Relaxed surfaces of Co3P (P4/nmm)

Miller indices refer to the conventional cell with roughly a = 3.6 Å, c = 54.6 Å. A slab's termination, or an adsorbate's site, needn't be the most stable one. Unless it was free, the lattice is the bulk crystal's, which may come from another functional.

A (001) slab (48 Co and 16 P atoms, net moment 32.6 μB), relaxed in r2SCAN with the first 52 atoms held:
64
Lattice="3.6018 0 0 0 3.6018 0 0 0 67.1673" pbc="T T F"
P 2.701 2.701 12.075
Co 2.701 0.9 13.353
Co 0.9 2.701 13.353
P 0.9 0.9 14.63
Co 2.701 0.9 15.908
Co 0.9 2.701 15.908
P 2.701 2.701 17.186
Co 2.701 0.9 18.464
Co 0.9 2.701 18.464
P 0.9 0.9 19.742
Co 2.701 0.9 21.02
Co 0.9 2.701 21.02
P 2.701 2.701 22.298
Co 2.701 0.9 23.577
Co 0.9 2.701 23.577
P 0.9 0.9 24.855
Co 2.701 0.9 26.133
Co 0.9 2.701 26.133
P 2.701 2.701 27.411
Co 2.701 0.9 28.689
Co 0.9 2.701 28.689
P 0.9 0.9 29.968
Co 2.701 0.9 31.246
Co 0.9 2.701 31.246
P 2.701 2.701 32.524
Co 2.701 0.9 33.802
Co 0.9 2.701 33.802
P 0.9 0.9 35.08
Co 2.701 0.9 36.358
Co 0.9 2.701 36.358
P 2.701 2.701 37.636
Co 2.701 0.9 38.913
Co 0.9 2.701 38.913
P 0.9 0.9 40.191
Co 2.701 0.9 41.471
Co 0.9 2.701 41.471
P 2.701 2.701 42.739
Co 2.701 0.9 44.034
Co 0.9 2.701 44.034
P 0.9 0.9 45.256
Co 2.701 0.9 46.666
Co 0.9 2.701 46.666
Co 0.9 0.9 48.34
Co 2.701 2.701 48.279
Co 2.701 0.9 50.023
Co 0.9 2.701 50.023
Co 0.9 0.9 51.717
Co 2.701 2.701 51.709
Co 2.701 0.9 53.412
Co 0.9 2.701 53.412
Co 0.9 0.9 55.115
Co 2.701 2.701 55.107
P 2.701 2.701 7.068
Co 2.701 0.9 8.22
Co 0.9 2.701 8.22
P 0.9 0.9 9.524
Co 2.701 0.9 10.795
Co 0.9 2.701 10.795
Co 2.701 0.9 56.813
Co 0.9 2.701 56.813
Co 0.9 0.9 58.516
Co 2.701 2.701 58.516
Co 2.701 0.9 60.166
Co 0.9 2.701 60.166
